Relaxed crystal structures

KScBr4 (P2/c), relaxed in HSE06:
{"group": "P2/c", "cell": {"a": 7.247, "b": 8.431, "c": 7.048, "beta": 92.11}, "sites": [["K", "2f", 0.5, 0.6618, 0.25], ["Sc", "2e", 0, 0.1385, 0.25], ["Br", "4g", 0.1991, 0.9048, 0.4387], ["Br", "4g", 0.232, 0.3466, 0.371]]}

KScBr4 (P21/c), relaxed in HSE06:
{"group": "P2_1/c", "cell": {"a": 7.18, "b": 16.922, "c": 6.993, "beta": 91.71}, "sites": [["K", "4e", 0.4913, 0.1694, 0.7108], ["Sc", "4e", 0.9801, 0.0689, 0.2483], ["Br", "4e", 0.2172, 0.9657, 0.4393], ["Br", "4e", 0.819, 0.9406, 0.0674], ["Br", "4e", 0.1749, 0.1847, 0.3717], ["Br", "4e", 0.7103, 0.158, 0.1298]]}

NaSrScBr6 (P-31c), relaxed in HSE06:
{"group": "P-31c", "cell": {"a": 7.225, "c": 13.049}, "sites": [["Sr", "2b", 0, 0, 0], ["Na", "2c", "1/3", "2/3", 0.25], ["Sc", "2d", "2/3", "1/3", 0.25], ["Br", "12i", 0.3685, 0.0308, 0.1322]]}

CsScBr4 (P21/c), relaxed in HSE06:
{"group": "P2_1/c", "cell": {"a": 6.758, "b": 18.447, "c": 10.202, "beta": 130.4}, "sites": [["Cs", "4e", 0.1242, 0.1601, 0.0244], ["Sc", "4e", 0.3099, 0.0566, 0.5645], ["Br", "4e", 0.1976, 0.5764, 0.1235], ["Br", "4e", 0.2109, 0.5061, 0.7798], ["Br", "4e", 0.3731, 0.1782, 0.4719], ["Br", "4e", 0.4568, 0.108, 0.8467]]}

CsScBr4 (P21/c), relaxed in HSE06:
{"group": "P2_1/a", "cell": {"a": 18.421, "b": 6.742, "c": 8.054, "beta": 108.1}, "sites": [["Cs", "4e", 0.1675, 0.0992, 0.1419], ["Sc", "4e", 0.0621, 0.7471, 0.5947], ["Br", "4e", 0.0131, 0.0705, 0.7217], ["Br", "4e", 0.0741, 0.4254, 0.4158], ["Br", "4e", 0.1298, 0.6103, 0.9028], ["Br", "4e", 0.1855, 0.9034, 0.5749]]}

CsScIBr3 (P21/c), relaxed in HSE06:
{"group": "P2_1/a", "cell": {"a": 17.714, "b": 7.011, "c": 9.314, "beta": 114.29}, "sites": [["Cs", "4e", 0.2026, -0.1261, 0.2251], ["Sc", "4e", 0.0669, 0.7356, 0.6015], ["I", "4e", 0.0171, 0.0752, 0.7168], ["Br", "4e", 0.0827, 0.426, 0.4488], ["Br", "4e", 0.1317, 0.5848, 0.8743], ["Br", "4e", 0.207, 0.8668, 0.6227]]}

CsScIBr3 (P21/c), relaxed in HSE06:
{"group": "P2_1/a", "cell": {"a": 18.848, "b": 7.036, "c": 8.13, "beta": 110.46}, "sites": [["Cs", "4e", 0.1746, 0.0886, 0.1483], ["Sc", "4e", 0.0641, 0.7619, 0.5999], ["Br", "4e", 0.0159, 0.0708, 0.7216], ["I", "4e", 0.0791, 0.4267, 0.4101], ["Br", "4e", 0.1342, 0.6276, 0.9082], ["Br", "4e", 0.1845, 0.9121, 0.5817]]}

CsScBr4 (Pnma), relaxed in HSE06:
{"group": "Pnma", "cell": {"a": 12.343, "b": 8.045, "c": 10.693}, "sites": [["Cs", "4c", 0.1898, 0.25, 0.1929], ["Sc", "4c", 0.0623, 0.25, 0.6878], ["Br", "4c", 0.89, 0.25, 0.568], ["Br", "4c", 0.225, 0.25, 0.551], ["Br", "8d", 0.0701, 0.9985, 0.8235]]}

CsScBr4 (P-1), relaxed in HSE06:
{"group": "P-1", "cell": {"a": 10.189, "b": 6.644, "c": 8.505, "alpha": 77.2, "beta": 114.82, "gamma": 118.44}, "sites": [["Cs", "2i", 0.3609, 0.1625, 0.1687], ["Sc", "2i", 0.1258, 0.808, 0.6062], ["Br", "2i", 0.0248, 0.0326, 0.718], ["Br", "2i", 0.1646, 0.5631, 0.4366], ["Br", "2i", 0.2549, 0.6678, 0.9112], ["Br", "2i", 0.3906, 0.154, 0.6137]]}
